Relaxed crystal structures

Hf6Pb2Si (P-62m), relaxed in r2SCAN:
{"group": "P-62m", "cell": {"a": 7.601, "c": 3.861}, "sites": [["Hf", "3f", 0.2384, 0, 0], ["Hf", "3g", 0.6167, 0, 0.5], ["Pb", "2c", "1/3", "2/3", 0], ["Si", "1b", 0, 0, 0.5]]}

ScHf4NbSi4 (P4/m), relaxed in r2SCAN:
{"group": "P4/m", "cell": {"a": 6.917, "c": 3.702}, "sites": [["Sc", "1a", 0, 0, 0], ["Hf", "4k", 0.182, 0.3343, 0.5], ["Nb", "1c", 0.5, 0.5, 0], ["Si", "4j", 0.1241, 0.6241, 0]]}

ScHf4NbSi4 (Pm), relaxed in r2SCAN:
{"group": "Pm", "cell": {"a": 6.937, "b": 3.699, "c": 6.916, "beta": 90.11}, "sites": [["Hf", "1a", 0, 0, 0], ["Nb", "1a", 0.5034, 0, 0.5025], ["Sc", "1b", 0.1804, 0.5, 0.3316], ["Hf", "1b", 0.6706, 0.5, 0.1814], ["Hf", "1b", 0.8209, 0.5, 0.6734], ["Hf", "1b", 0.3314, 0.5, 0.8212], ["Si", "1a", 0.1254, 0, 0.6257], ["Si", "1a", 0.8749, 0, 0.3789], ["Si", "1a", 0.377, 0, 0.1261], ["Si", "1a", 0.6238, 0, 0.8777]]}

Hf4ZrNbSi4 (P4/m), relaxed in r2SCAN:
{"group": "P4/m", "cell": {"a": 6.935, "c": 3.682}, "sites": [["Zr", "1a", 0, 0, 0], ["Hf", "4k", 0.1798, 0.3299, 0.5], ["Nb", "1c", 0.5, 0.5, 0], ["Si", "4j", 0.1246, 0.6222, 0]]}
